Relaxed surfaces of IrSn2 (Cmce)

Miller indices refer to the conventional cell with roughly a = 12.1 Å, b = 6.4 Å, c = 6.4 Å. A slab's termination, or an adsorbate's site, needn't be the most stable one. Unless it was free, the lattice is the bulk crystal's, which may come from another functional.

A (111) slab (24 Ir and 48 Sn atoms), relaxed in r2SCAN:
72
Lattice="6.8928 0 0 -1.0301 17.0013 0 0 0 26.9803" pbc="T T F"
Sn 0.811 0.082 7.086
Sn 1.584 3.13 7.316
Sn 4.927 3.03 8.223
Sn 2.393 15.842 8.229
Sn 0.949 11.584 8.288
Sn 6.318 7.333 8.375
Sn 5.345 14.648 8.365
Sn 2.403 6.36 8.528
Ir 5.573 0.422 8.83
Ir 0.103 4.751 8.86
Ir 3.051 13.278 8.937
Ir 1.549 8.924 8.954
Ir 2.75 3.815 9.71
Ir 4.194 8.032 9.822
Sn 3.469 10.704 9.808
Ir 5.709 12.333 9.817
Ir 0.22 16.545 9.835
Sn 0.471 2.18 10.033
Sn 3.427 1.193 10.297
Sn 4.839 5.412 10.367
Sn -0.548 9.746 10.351
Sn 0.909 13.97 10.366
Sn 0.979 5.284 11.379
Sn 1.906 7.978 11.446
Sn 3.931 13.786 11.399
Sn 4.852 16.459 11.361
Sn 3.421 3.537 12.434
Sn 4.934 7.826 12.429
Sn 0.963 16.334 12.445
Sn -0.501 12.064 12.466
Sn 2.526 11.028 12.582
Sn 6.427 2.533 12.713
Ir 4.146 0.95 12.959
Ir 5.575 5.2 12.999
Ir 0.156 9.462 12.989
Ir 1.644 13.698 13.003
Ir 6.709 0.065 14.021
Ir 1.287 4.318 13.978
Ir 2.775 8.554 13.991
Ir 4.249 12.816 13.981
Sn 3.397 15.483 14.267
Sn 0.405 6.988 14.398
Sn 1.968 1.682 14.535
Sn 3.432 5.953 14.514
Sn -0.49 14.48 14.546
Sn 4.89 10.19 14.551
Sn 1.025 10.038 15.534
Sn 4.972 1.557 15.619
Sn 5.893 4.23 15.582
Sn 1.952 12.732 15.601
Sn 2.023 4.046 16.615
Sn 3.479 8.27 16.63
Sn 4.985 12.604 16.614
Sn -0.496 16.823 16.683
Sn 2.461 15.836 16.948
Ir 2.712 1.471 17.145
Ir 4.115 5.683 17.163
Sn 6.355 7.312 17.173
Ir 5.631 9.984 17.159
Ir 0.181 14.201 17.271
Ir -0.119 4.738 18.043
Ir 1.383 9.092 18.026
Ir 2.828 13.265 18.12
Ir 5.282 0.593 18.15
Sn 0.528 11.656 18.453
Sn 4.48 3.368 18.615
Sn 3.506 10.683 18.605
Sn 1.983 6.432 18.693
Sn 0.539 2.174 18.751
Sn 4.897 14.986 18.757
Sn 1.347 14.886 19.664
Sn 3.151 0.932 19.895

A (111) slab (12 Ir and 24 Sn atoms), relaxed in r2SCAN with the first 12 atoms held:
36
Lattice="6.8928 0 0 2.9313 8.5006 0 0 0 25.9437" pbc="T T F"
Sn 6.365 2.537 11.417
Sn 7.856 6.82 11.38
Sn 2.463 1.526 11.691
Ir 1.636 4.19 11.95
Ir 3.101 8.44 11.95
Ir 4.227 3.296 12.957
Ir 5.693 7.547 12.957
Sn 3.399 5.96 13.216
Sn 4.899 0.665 13.527
Sn 6.391 4.949 13.49
Sn 0.998 0.514 14.564
Sn 1.934 3.229 14.563
Sn 0.953 2.055 7.262
Sn 2.38 6.302 7.343
Sn 5.36 5.278 7.483
Ir 3.077 3.744 7.914
Ir 4.5 7.902 7.917
Sn 3.462 1.181 8.846
Ir 5.706 2.827 8.765
Ir 7.128 7.003 8.775
Sn 6.342 0.223 9.288
Sn 7.811 4.407 9.335
Sn 3.933 4.271 10.384
Sn 4.852 6.96 10.383
Sn 5.019 3.032 15.6
Sn 6.423 7.275 15.629
Sn 2.488 6.283 15.928
Ir 5.665 0.422 16.113
Ir 7.102 4.679 16.182
Ir 2.854 3.723 17.082
Ir 4.291 8.043 17.08
Sn 7.419 2.245 17.625
Sn 3.497 1.138 17.7
Sn 4.919 5.438 17.724
Sn 8.185 5.265 18.661
Sn 9.041 8.342 18.849

A (311) slab (16 Ir and 32 Sn atoms), relaxed in r2SCAN:
48
Lattice="8.9919 0 0 2.2507 9.1043 0 0 0 25.3099" pbc="T T F"
Sn 9.001 0.55 6.998
Sn 6.753 4.548 7.413
Sn 2.25 4.501 7.458
Ir 2.185 1.824 7.877
Ir 6.817 1.814 7.885
Sn 5.174 8.28 8.054
Sn 8.327 8.28 8.064
Ir 4.48 5.623 8.593
Ir 9.022 5.647 8.623
Sn 4.522 2.849 8.813
Sn 8.974 2.956 8.94
Sn 2.264 7.271 8.872
Sn 6.744 6.096 10.138
Sn 2.247 1.267 10.451
Sn 6.751 1.253 10.48
Ir 4.52 7.654 10.72
Ir 8.974 7.67 10.738
Sn 3.679 4.993 11.088
Sn 9.83 5.055 11.156
Ir 4.499 2.371 11.582
Ir 9 2.372 11.586
Sn 2.271 8.676 11.863
Sn 6.731 8.741 11.903
Sn 6.747 3.969 12.072
Sn 2.249 2.692 13.238
Sn 4.515 7.024 13.407
Sn 8.975 7.089 13.447
Ir 4.497 4.29 13.728
Ir 8.988 4.289 13.724
Sn 8.157 1.605 14.154
Sn 5.316 1.667 14.222
Ir 2.272 8.095 14.572
Ir 6.726 8.111 14.59
Sn 2.244 5.408 14.83
Sn 6.749 5.394 14.859
Sn 2.251 0.565 15.172
Sn 9.014 3.705 16.37
Sn 8.983 8.494 16.438
Sn 4.474 3.811 16.497
Ir 4.516 1.038 16.717
Ir 8.966 1.014 16.687
Sn 2.919 7.485 17.246
Sn 6.072 7.485 17.256
Ir 2.179 4.847 17.425
Ir 6.811 4.836 17.433
Sn 2.243 2.113 17.897
Sn 6.745 2.159 17.852
Sn 8.987 6.11 18.311

A (201) slab (12 Ir and 24 Sn atoms), relaxed in r2SCAN:
36
Lattice="6.3569 0 0 3.1785 8.8234 0 0 0 26.1376" pbc="T T F"
Sn 1.945 3.575 7.194
Sn 4.82 7.716 7.497
Sn 7.951 7.784 7.512
Ir 6.42 5.488 7.64
Ir 3.165 1.15 7.763
Sn 5.145 3.049 7.811
Sn 0.935 1.495 9.258
Ir 3.157 3.307 9.738
Sn 4.739 5.534 9.757
Sn 7.956 5.537 9.783
Ir 3.166 7.779 9.863
Sn 4.18 0.706 10.163
Sn 5.346 8.093 11.586
Ir 6.356 1.007 11.894
Sn 1.6 3.242 11.964
Sn 4.785 3.258 11.969
Ir 6.352 5.515 11.998
Sn 8.514 7.247 12.384
Sn 4.2 5.816 13.754
Ir 6.361 7.548 14.14
Sn 1.579 0.998 14.174
Sn 4.75 0.982 14.168
Ir 3.179 3.233 14.244
Sn 7.368 4.97 14.552
Sn 5.355 3.534 15.975
Ir 3.191 5.284 16.275
Ir 6.379 0.933 16.399
Sn 4.758 7.526 16.355
Sn 7.975 7.529 16.381
Sn 2.243 2.744 16.879
Sn 4.39 1.191 18.326
Ir 6.37 3.09 18.374
Ir 6.294 7.575 18.497
Sn 4.763 5.279 18.626
Sn 7.893 5.347 18.64
Sn 1.234 0.665 18.943

A (210) slab (20 Ir and 40 Sn atoms), relaxed in r2SCAN:
60
Lattice="6.3595 0 0 0 17.6429 0 0 0 23.931" pbc="T T F"
Sn 4.411 2.952 7.186
Sn 5.128 11.774 7.186
Sn 1.621 7.6 7.463
Sn 4.756 7.598 7.536
Sn 1.558 16.422 7.463
Sn 4.784 16.419 7.536
Ir 6.276 1.046 7.658
Ir 3.263 9.868 7.658
Sn 1.214 3.475 7.807
Ir 3.214 5.368 7.757
Sn 1.965 12.297 7.807
Ir 6.325 14.19 7.757
Sn 5.434 5.019 9.265
Sn 4.105 13.841 9.265
Sn 1.583 0.976 9.741
Ir 3.194 3.216 9.743
Sn 1.597 9.798 9.741
Ir 6.345 12.037 9.743
Sn 4.73 1.007 9.818
Sn 4.809 9.828 9.818
Ir 0.011 7.572 9.873
Ir 3.169 16.394 9.873
Sn 2.164 5.827 10.137
Sn 1.015 14.648 10.137
Sn 4.193 7.235 11.553
Sn 5.346 16.056 11.553
Ir 0.009 5.513 11.916
Ir 3.171 14.334 11.916
Ir 6.351 1.018 12.015
Sn 1.577 3.229 11.953
Sn 4.783 3.302 11.978
Ir 3.189 9.84 12.015
Sn 1.603 12.051 11.953
Sn 4.757 12.123 11.978
Sn 1.014 8.118 12.378
Sn 2.166 16.939 12.378
Sn 4.195 0.704 13.794
Sn 5.344 9.525 13.794
Sn 1.63 5.524 14.113
Ir 3.19 7.78 14.058
Sn 1.55 14.346 14.113
Ir 6.349 16.602 14.058
Ir 3.165 3.315 14.188
Sn 4.777 5.555 14.19
Ir 0.014 12.137 14.188
Sn 4.763 14.376 14.19
Sn 0.925 1.512 14.666
Sn 2.254 10.333 14.666
Sn 5.145 3.056 16.124
Sn 4.394 11.877 16.124
Ir 3.145 1.163 16.174
Ir 0.034 9.984 16.174
Ir 0.083 5.485 16.273
Ir 3.097 14.306 16.273
Sn 1.576 7.755 16.395
Sn 1.604 16.576 16.395
Sn 4.801 7.752 16.468
Sn 4.738 16.573 16.468
Sn 1.949 3.579 16.745
Sn 1.231 12.4 16.745
